Relaxed surfaces of Y7In3N2 (Cmmm)

Miller indices refer to the conventional cell with roughly a = 4.9 Å, b = 24.4 Å, c = 4.8 Å. A slab's termination, or an adsorbate's site, needn't be the most stable one. Unless it was free, the lattice is the bulk crystal's, which may come from another functional.

A (101) slab (18 In, 12 N and 42 Y atoms), relaxed in r2SCAN:
72
Lattice="6.7614 0 0 0 24.3724 0 0 0 27.1288" pbc="T T F"
Y 3.519 9.779 7.766
Y 6.749 9.817 7.77
Y 5.004 12.443 9.157
In 1.745 7.583 9.333
Y 5.158 16.894 9.262
Y 1.702 21.716 9.32
Y 5.178 7.357 9.44
N 5.082 9.847 9.393
In 1.713 12.084 9.359
Y 4.926 21.858 9.392
N 5.058 14.733 9.546
In 1.648 17.301 9.591
Y 3.14 0.174 10.7
Y 3.173 4.628 10.807
Y 0.051 14.55 10.949
In 6.579 24.181 10.931
Y 3.356 14.688 11.028
In 6.665 19.553 10.952
N 3.224 21.856 10.953
N 3.118 2.444 11.147
Y 3.422 9.836 11.122
Y 6.746 9.92 11.099
In 6.385 4.989 11.211
Y 3.417 19.381 11.276
Y 4.841 2.334 12.6
Y 1.388 2.418 12.59
Y 1.644 7.361 12.686
In 5.053 7.486 12.747
In 5.051 16.845 12.697
Y 1.525 21.934 12.693
Y 4.848 22.08 12.691
N 1.678 9.796 12.776
Y 1.652 12.215 12.777
In 5.044 12.224 12.775
N 1.64 14.629 12.766
Y 1.601 17.006 12.804
Y 6.557 19.553 14.324
N 6.48 2.39 14.353
In 3.105 4.701 14.382
Y 6.514 4.825 14.442
Y 3.309 14.479 14.437
Y 6.633 14.624 14.436
In 3.107 19.714 14.432
N 6.517 21.93 14.362
In 3.113 24.335 14.354
Y 6.505 24.344 14.351
Y 0.009 9.769 14.539
Y 3.316 9.852 14.529
In 1.772 7.197 15.918
Y 4.74 17.177 15.853
Y 1.412 2.266 16.03
Y 4.735 2.351 16.007
N 5.04 9.742 15.981
Y 4.801 21.87 16.101
In 1.579 12.378 16.198
N 4.934 14.703 16.176
In 1.493 17.006 16.177
Y 1.345 22.009 16.18
Y 4.985 7.558 16.322
Y 5.017 12.012 16.429
In 6.51 19.258 17.538
N 3.099 21.826 17.583
N 3.076 2.339 17.736
Y 2.98 4.829 17.689
Y 3.232 14.701 17.736
In 6.445 0.102 17.77
In 6.413 4.603 17.796
Y 6.456 14.843 17.809
Y 2.999 19.665 17.867
Y 3.154 24.116 17.972
Y 1.408 2.37 19.358
Y 4.639 2.407 19.363

A (101) slab with O added as an adsorbate (18 In, 12 N, 1 O and 42 Y atoms), relaxed in r2SCAN with the first 36 atoms held:
73
Lattice="6.7614 0 0 0 24.3724 0 0 0 27.1288" pbc="T T F"
Y 3.519 9.779 6.516
Y 6.749 9.817 6.52
Y 5.004 12.443 7.907
Y 5.158 16.894 8.012
In 1.745 7.583 8.083
N 5.082 9.847 8.143
In 1.713 12.084 8.109
Y 1.702 21.716 8.07
Y 4.926 21.858 8.142
Y 5.178 7.357 8.19
N 5.058 14.733 8.296
In 1.648 17.301 8.341
Y 3.14 0.174 9.45
Y 3.173 4.628 9.557
Y 0.051 14.55 9.699
In 6.665 19.553 9.702
N 3.224 21.856 9.703
In 6.579 24.181 9.681
Y 6.746 9.92 9.849
Y 3.356 14.688 9.778
N 3.118 2.444 9.897
Y 3.422 9.836 9.872
In 6.385 4.989 9.961
Y 3.417 19.381 10.026
Y 1.388 2.418 11.34
Y 4.841 2.334 11.35
Y 1.644 7.361 11.436
In 5.051 16.845 11.447
Y 1.525 21.934 11.443
Y 4.848 22.08 11.441
In 5.053 7.486 11.497
N 1.678 9.796 11.526
Y 1.652 12.215 11.527
In 5.044 12.224 11.525
N 1.64 14.629 11.516
Y 1.601 17.006 11.554
N 6.479 2.387 13.102
In 3.105 4.697 13.132
Y 6.552 19.551 13.073
N 6.517 21.926 13.112
In 3.113 24.333 13.103
Y 6.505 24.34 13.104
Y 6.518 4.82 13.187
Y 3.292 14.486 13.208
Y 6.625 14.628 13.178
In 3.104 19.706 13.182
Y 0 9.765 13.296
Y 3.315 9.862 13.3
Y 4.746 17.153 14.615
In 1.769 7.189 14.661
Y 1.41 2.26 14.78
Y 4.733 2.352 14.757
N 5.038 9.703 14.753
Y 4.796 21.859 14.85
In 1.571 12.351 14.915
N 4.942 14.809 14.864
In 1.52 17.018 14.915
Y 1.343 22 14.936
Y 4.978 7.516 15.052
Y 5.041 11.938 15.367
In 6.52 19.252 16.288
N 3.099 21.822 16.336
Y 2.973 4.822 16.443
In 6.443 0.098 16.518
N 3.073 2.337 16.487
In 6.408 4.593 16.547
Y 3.323 14.548 16.554
Y 6.483 14.697 16.563
Y 3.002 19.656 16.617
Y 3.156 24.111 16.722
O 4.959 13.303 17.155
Y 1.406 2.36 18.109
Y 4.634 2.403 18.115
